Relaxed structures from a DFT study of an interstitial N2 molecule in amorphous In-Ga oxide (In:Ga = 2:1)

They can include metastable forms and reference structures, such as a clean host or a free molecule. Learned potentials proposed many of the starting structures, and made any amorphous part.

A periodic cell (Ga24In48N2O108), relaxed in r2SCAN:
182
Lattice="13.2038 0 0 0 13.2038 0 0 0 13.2038" pbc="T T T"
O 10.99 3.045 0.008
In 4.088 5.539 0.04
O 12.055 0.383 0.059
O 8.333 7.47 0.052
In 7.199 9.115 0.12
In 2.364 1.486 0.184
O 0.12 5.658 0.221
In 7.638 5.459 0.293
In 5.436 2.468 0.401
O 8.847 0.668 0.496
O 10.098 5.63 0.636
Ga 4.66 10.878 0.578
O 2.878 10.358 0.705
O 5.75 4.44 0.772
In 10.232 7.678 0.854
In 12.415 10.163 0.883
Ga 12.256 2.006 0.955
O 8.345 3.593 1.094
In 10.41 12.614 1.091
O 12.149 8.174 1.243
Ga 1.856 11.843 1.18
Ga 2.846 8.602 1.279
O 3.563 2.614 1.509
O 6.183 0.897 1.583
O 6.687 6.516 1.974
In 0.038 6.555 2.037
O 2.583 0.117 2.058
O 3.737 5.331 2.116
In 10.063 4.208 2.223
O 0.585 11.089 2.242
O 7.265 9.354 2.26
O 11.015 10.922 2.282
O 5.04 11.201 2.358
O 11.708 0.555 2.491
O 11.9 3.028 2.537
O 1.471 8.083 2.458
O 4.114 8.385 2.606
In 8.002 1.109 2.68
Ga 5.611 5.201 2.712
O 8.805 12.42 2.651
Ga 2.795 3.757 2.807
O 9.596 8.218 2.83
In 9.036 10.389 2.916
In 4.748 13.16 2.878
O 11.677 5.577 2.981
Ga 7.902 7.427 3.01
O 1.434 5.266 3.247
O 1.4 2.562 3.31
O 9.411 2.405 3.485
O 8.836 5.696 3.473
O 6.655 3.949 3.618
In 3.044 6.814 3.608
In 12.385 12.109 3.607
Ga 2.013 0.909 3.748
In 5.521 9.563 3.682
Ga 11.066 1.66 3.882
In 13.112 4 4.095
In 0.879 9.298 4.107
O 6.319 0.671 4.217
O 4.851 6.017 4.279
O 3.823 3.388 4.356
In 10.631 6.521 4.548
O 3.551 0.276 4.573
O 7.041 8.062 4.567
O 12.339 7.936 4.813
O 12.55 10.484 4.796
O 0.811 13.152 4.759
In 5.706 2.569 4.864
Ga 8.017 4.602 4.879
O 9.623 10.41 4.917
O 11.201 0.029 5.03
O 2.505 10.31 4.982
O 6.633 10.961 4.964
O 1.997 7.674 5.236
O 12.031 2.533 5.272
Ga 11.167 9.366 5.481
O 12.165 5.298 5.566
Ga 5.701 6.931 5.614
O 4.8 8.574 5.62
Ga 6.817 12.677 5.628
O 9.579 5.029 5.812
O 8.416 0.363 5.915
O 7.488 3.062 5.948
In 7.908 9.493 5.91
O 9.831 7.965 6.002
O 1.384 4.497 6.096
O 7.122 5.817 6.141
In 0.474 6.549 6.141
In 2.459 12.151 6.099
In 3.402 4.216 6.235
In 12.706 0.727 6.428
Ga 3.187 9.085 6.363
In 9.953 12.186 6.363
In 11.071 3.92 6.814
O 4.915 2.834 6.863
O 4.638 5.782 6.937
N 13.137 9.062 7.035
N 0.834 9.69 6.991
O 11.096 10.381 7.126
Ga 8.324 1.847 7.156
O 5.961 13.093 7.249
O 8.399 11.077 7.303
O 3.057 0.522 7.417
In 8.877 6.587 7.42
O 3.437 10.696 7.368
O 0.721 12.341 7.477
O 0.674 1.911 7.645
O 10.081 2.268 7.551
Ga 4.696 1.158 7.719
In 6.256 4.484 7.74
Ga 0.984 3.703 7.822
O 7.726 8.462 7.765
O 2.746 8.048 7.904
O 11.291 13.022 7.892
O 0.245 6.867 8.159
O 12.549 4.216 8.301
O 10.152 5.152 8.362
O 2.657 4.236 8.469
In 9.672 9.602 8.473
O 7.485 3.05 8.58
In 12.463 11.354 8.642
O 8.311 0.565 8.701
In 3.777 6.371 8.759
In 7.2 11.948 8.837
O 7.488 5.796 8.902
In 1.571 0.496 8.962
O 5.736 10.427 9.116
Ga 3.908 10.681 9.105
O 10.168 7.697 9.151
Ga 1.309 8.013 9.208
In 10.37 1.153 9.339
In 11.901 5.934 9.356
Ga 6.801 8.878 9.382
O 4.89 1.682 9.518
O 5.313 7.663 9.637
O 0.617 9.71 9.623
O 5.061 4.847 9.677
In 8.87 4.435 9.852
O 8.253 10.326 9.909
O 11.102 10.363 9.912
O 3.093 12.306 9.904
In 7.115 1.705 10.111
In 3.574 3.353 10.298
O 2.506 7.031 10.335
O 1.812 2.079 10.377
O 0.143 12.399 10.37
Ga 6.411 6.165 10.539
O 12.117 1.591 10.558
O 9.202 2.522 10.631
O 3.265 9.85 10.63
O 13.029 7.196 10.711
O 7.627 7.811 10.734
O 6.542 12.885 10.681
Ga 9.435 7.442 10.889
O 10.208 12.914 10.896
O 13.024 4.47 11.005
O 10.325 5.752 10.997
In 4.482 0.107 11.064
In 12.288 9.08 11.097
Ga 0.236 2.681 11.18
In 1.635 11.088 11.21
In 9.613 10.924 11.415
O 7.553 4.921 11.47
In 4.136 8.182 11.458
Ga 11.97 13.129 11.5
In 1.285 5.978 11.745
O 2.854 4.555 11.911
O 10.383 8.625 11.995
O 4.012 1.876 12.099
O 5.428 6.636 12.116
O 6.92 1.851 12.209
In 11.574 4.931 12.528
O 0.473 9.866 12.458
In 9.017 2.479 12.692
O 1.911 12.662 12.736
O 11.169 11.246 12.764
O 5.256 9.426 12.868
O 8.081 11.01 12.925
O 5.016 12.441 12.936
In 7.112 12.908 12.869
O 0.576 2.46 13.08
O 2.857 7.381 13.104

A periodic cell (Ga24In48N2O108), relaxed in HSE06:
182
Lattice="13.2038 0 0 0 13.2038 0 0 0 13.2038" pbc="T T T"
O 12.018 0.356 0.033
In 4.085 5.542 0.045
O 8.313 7.488 0.085
In 2.356 1.479 0.186
O 0.126 5.676 0.195
In 7.203 9.145 0.157
In 7.602 5.486 0.276
In 5.412 2.468 0.407
O 8.826 0.67 0.491
O 10.16 5.651 0.633
Ga 4.656 10.884 0.58
O 2.878 10.36 0.727
O 5.74 4.435 0.768
In 10.234 7.685 0.823
Ga 12.225 1.989 0.919
In 12.39 10.166 0.91
O 8.369 3.662 1.054
In 10.386 12.603 1.104
O 12.144 8.178 1.244
Ga 1.85 11.846 1.176
Ga 2.849 8.606 1.301
O 3.526 2.644 1.48
O 6.15 0.925 1.619
O 6.699 6.507 1.994
In 0.031 6.552 2.013
O 2.582 0.121 2.055
O 3.748 5.337 2.12
In 10.059 4.231 2.209
O 0.566 11.116 2.22
O 7.267 9.378 2.28
O 11.019 10.937 2.332
O 5.033 11.201 2.364
O 11.705 0.539 2.478
O 11.876 3.022 2.497
O 1.461 8.075 2.468
O 4.097 8.395 2.641
O 8.77 12.383 2.616
In 7.984 1.059 2.687
Ga 5.607 5.21 2.727
Ga 2.792 3.754 2.816
O 9.591 8.226 2.791
In 9.059 10.37 2.934
In 4.745 13.145 2.903
O 11.7 5.567 2.991
Ga 7.92 7.423 3.016
O 1.433 5.243 3.221
O 1.408 2.553 3.343
O 9.398 2.365 3.428
O 8.867 5.698 3.489
O 6.66 3.978 3.639
In 3.033 6.802 3.606
In 12.387 12.094 3.616
Ga 2 0.888 3.749
In 5.535 9.561 3.68
Ga 11.053 1.644 3.854
In 13.095 3.984 4.055
In 0.872 9.246 4.149
O 6.305 0.668 4.242
O 4.836 6.023 4.29
O 3.849 3.387 4.351
O 3.524 0.229 4.57
In 10.659 6.493 4.57
O 7.05 8.065 4.567
O 12.336 7.908 4.85
O 12.539 10.444 4.777
O 0.798 13.139 4.765
In 5.734 2.583 4.864
Ga 8.025 4.619 4.895
O 9.606 10.391 4.936
O 11.197 0.014 5.026
O 2.467 10.286 5.035
O 6.614 10.96 4.99
O 12.012 2.52 5.241
O 1.988 7.637 5.234
Ga 11.16 9.348 5.497
O 12.192 5.257 5.556
Ga 5.706 6.932 5.613
O 4.814 8.576 5.631
Ga 6.81 12.675 5.652
O 9.593 5.03 5.827
O 8.412 0.354 5.934
O 7.508 3.061 5.941
In 7.891 9.502 5.92
O 9.838 7.943 5.995
O 1.426 4.507 6.103
O 7.126 5.821 6.148
In 2.454 12.137 6.118
In 3.431 4.226 6.224
In 0.479 6.52 6.15
In 12.7 0.725 6.413
Ga 3.21 9.087 6.385
In 9.951 12.18 6.362
In 11.08 3.914 6.817
O 4.927 2.836 6.853
O 4.651 5.779 6.949
N 13.152 9.095 7.031
N 0.846 9.713 7.05
O 11.09 10.384 7.132
Ga 8.325 1.851 7.16
O 8.398 11.085 7.308
O 5.964 13.103 7.268
O 3.068 0.509 7.421
In 8.895 6.592 7.427
O 3.452 10.695 7.391
O 0.713 12.349 7.487
O 0.679 1.905 7.617
O 10.076 2.281 7.566
Ga 4.698 1.17 7.725
Ga 1.006 3.693 7.802
In 6.26 4.496 7.754
O 7.733 8.471 7.761
O 2.748 8.036 7.902
O 11.285 13.03 7.88
O 0.229 6.889 8.147
O 12.576 4.226 8.275
O 10.166 5.147 8.367
O 2.667 4.229 8.47
In 9.678 9.611 8.476
O 7.472 3.048 8.579
O 8.306 0.574 8.714
In 12.449 11.376 8.655
In 3.793 6.385 8.765
In 7.207 11.954 8.843
In 1.581 0.503 8.943
O 7.506 5.79 8.894
O 10.161 7.699 9.114
O 5.752 10.434 9.135
Ga 3.924 10.692 9.127
Ga 1.307 8.009 9.206
In 10.352 1.152 9.332
In 11.919 5.922 9.344
Ga 6.814 8.881 9.381
O 4.881 1.702 9.522
O 5.32 7.674 9.649
O 0.627 9.707 9.641
O 5.066 4.862 9.67
In 8.878 4.433 9.849
O 8.274 10.338 9.902
O 11.117 10.353 9.919
O 3.104 12.314 9.915
In 7.106 1.717 10.114
O 1.812 2.089 10.348
In 3.57 3.367 10.286
O 2.513 7.037 10.333
O 0.153 12.418 10.362
O 12.116 1.624 10.522
Ga 6.419 6.177 10.534
O 9.178 2.521 10.638
O 13.041 7.194 10.694
O 7.648 7.803 10.713
O 3.277 9.863 10.652
O 6.529 12.909 10.668
Ga 9.454 7.428 10.848
O 10.255 12.893 10.867
O 13.038 4.475 10.999
O 10.343 5.742 10.975
In 4.48 0.122 11.069
In 12.298 9.069 11.098
Ga 0.248 2.691 11.16
In 1.631 11.093 11.206
In 9.616 10.928 11.409
O 7.567 4.948 11.46
In 4.145 8.19 11.474
Ga 11.993 13.192 11.462
In 1.292 5.975 11.727
O 2.868 4.574 11.896
O 10.402 8.577 11.969
O 3.998 1.869 12.106
O 5.42 6.629 12.11
O 6.9 1.854 12.214
In 11.583 4.928 12.513
O 0.419 9.933 12.453
In 9 2.486 12.699
O 1.922 12.66 12.735
In 7.105 12.914 12.846
O 5.261 9.419 12.898
O 8.035 11.018 12.869
O 11.04 11.169 12.865
O 5.032 12.436 12.927
O 0.561 2.416 13.054
O 2.877 7.394 13.119
O 10.989 3.036 13.155
